Relaxed structures: In0.5Al0.5As/In0.6875Al0.3125As on InP(110)

Each layer is strained to the substrate's lattice, and an alloy is one quasirandom cell.

A superlattice of the two layers (Al26As64In38), relaxed in r2SCAN:
128
Lattice="8.3226 0 0 0 11.77 0 0 0 33.5277" pbc="T T T"
As 2.189 10.253 0.916
As 2.075 4.432 1.016
As 6.246 4.4 1.049
In 4.178 5.981 0.981
In 8.306 5.978 1.029
As 6.129 10.177 0.999
In 8.303 11.683 0.973
Al 4.176 11.676 1.051
As 4.161 1.24 3.127
In 2.119 2.89 3.123
As 8.22 7.507 3.133
Al 6.208 8.887 3.13
As 0.002 1.351 3.183
In 6.205 2.885 3.179
As 4.271 7.38 3.214
In 2.118 8.891 3.163
As 2.186 4.534 5.166
Al 4.191 5.945 5.209
In 8.284 5.938 5.217
As 6.238 10.313 5.177
Al 4.191 11.727 5.226
Al 8.288 11.736 5.203
As 6.125 4.423 5.316
As 2.079 10.43 5.304
As 8.214 1.48 7.137
As 4.161 7.482 7.139
In 2.115 2.898 7.212
Al 6.21 2.9 7.236
As 0 7.595 7.247
Al 2.11 8.893 7.221
Al 6.213 8.886 7.216
As 4.274 1.374 7.251
As 6.241 4.313 9.23
As 2.187 10.308 9.219
As 2.078 4.426 9.326
In 4.195 5.95 9.294
In 8.284 5.949 9.284
As 6.128 10.198 9.32
Al 4.192 11.716 9.273
In 8.287 11.723 9.291
As 4.163 1.248 11.362
In 2.12 2.892 11.436
In 6.207 2.89 11.434
As 8.218 7.5 11.382
In 2.119 8.894 11.44
Al 6.211 8.889 11.433
As 0.002 1.358 11.518
As 4.277 7.377 11.512
As 2.185 4.551 13.464
In 8.288 5.947 13.474
Al 4.194 5.954 13.515
As 6.24 10.304 13.489
Al 4.192 11.721 13.452
Al 8.291 11.728 13.524
As 6.136 4.44 13.563
As 2.084 10.417 13.598
As 4.274 1.45 15.394
As 8.214 1.471 15.464
In 2.097 2.921 15.509
Al 6.227 2.922 15.485
As 4.164 7.474 15.462
As 0.002 7.566 15.522
Al 2.1 8.869 15.512
Al 6.226 8.861 15.523
As 6.243 4.304 17.501
As 2.088 10.221 17.542
As 2.075 4.417 17.65
In 4.197 5.939 17.623
In 8.284 5.932 17.569
In 4.199 11.732 17.558
In 8.28 11.732 17.637
As 6.228 10.098 17.666
As 4.159 1.406 19.729
In 6.248 2.946 19.749
As 8.217 7.408 19.718
In 2.071 2.949 19.807
In 2.084 8.826 19.763
Al 6.241 8.82 19.79
As 8.32 1.347 19.887
As 4.265 7.362 19.853
As 2.182 4.547 21.881
As 6.14 4.515 21.851
Al 4.179 5.975 21.883
In 8.308 5.967 21.881
As 6.344 10.183 21.872
In 4.182 11.676 21.864
Al 8.304 11.683 21.888
As 1.981 10.264 21.959
As 8.312 1.358 23.871
In 6.247 2.943 23.928
As 4.165 7.458 23.87
Al 2.085 8.826 23.948
As 4.169 1.415 23.983
In 2.074 2.944 23.952
As 0.001 7.519 23.983
Al 6.241 8.827 23.958
As 2.091 10.161 26.001
As 2.074 4.422 26.105
As 6.251 4.389 26.087
In 4.179 5.969 26.074
In 8.307 5.961 26.081
As 6.232 10.072 26.107
In 4.185 11.688 26.11
In 8.3 11.689 26.082
As 8.223 7.416 28.235
As 0.001 1.338 28.315
As 4.16 1.398 28.263
In 2.073 2.947 28.262
In 6.249 2.941 28.264
As 4.264 7.363 28.319
In 2.088 8.824 28.252
Al 6.24 8.818 28.251
As 2.187 4.532 30.349
Al 4.178 5.968 30.344
As 6.341 10.195 30.324
Al 8.303 11.691 30.329
As 6.136 4.502 30.372
In 8.309 5.962 30.393
As 1.982 10.282 30.429
In 4.183 11.69 30.415
As 8.314 1.368 32.304
As 4.163 7.47 32.313
In 2.097 2.921 32.419
In 6.228 2.917 32.443
Al 2.098 8.856 32.422
Al 6.227 8.856 32.415
As 0 7.556 32.474
As 4.17 1.346 32.607
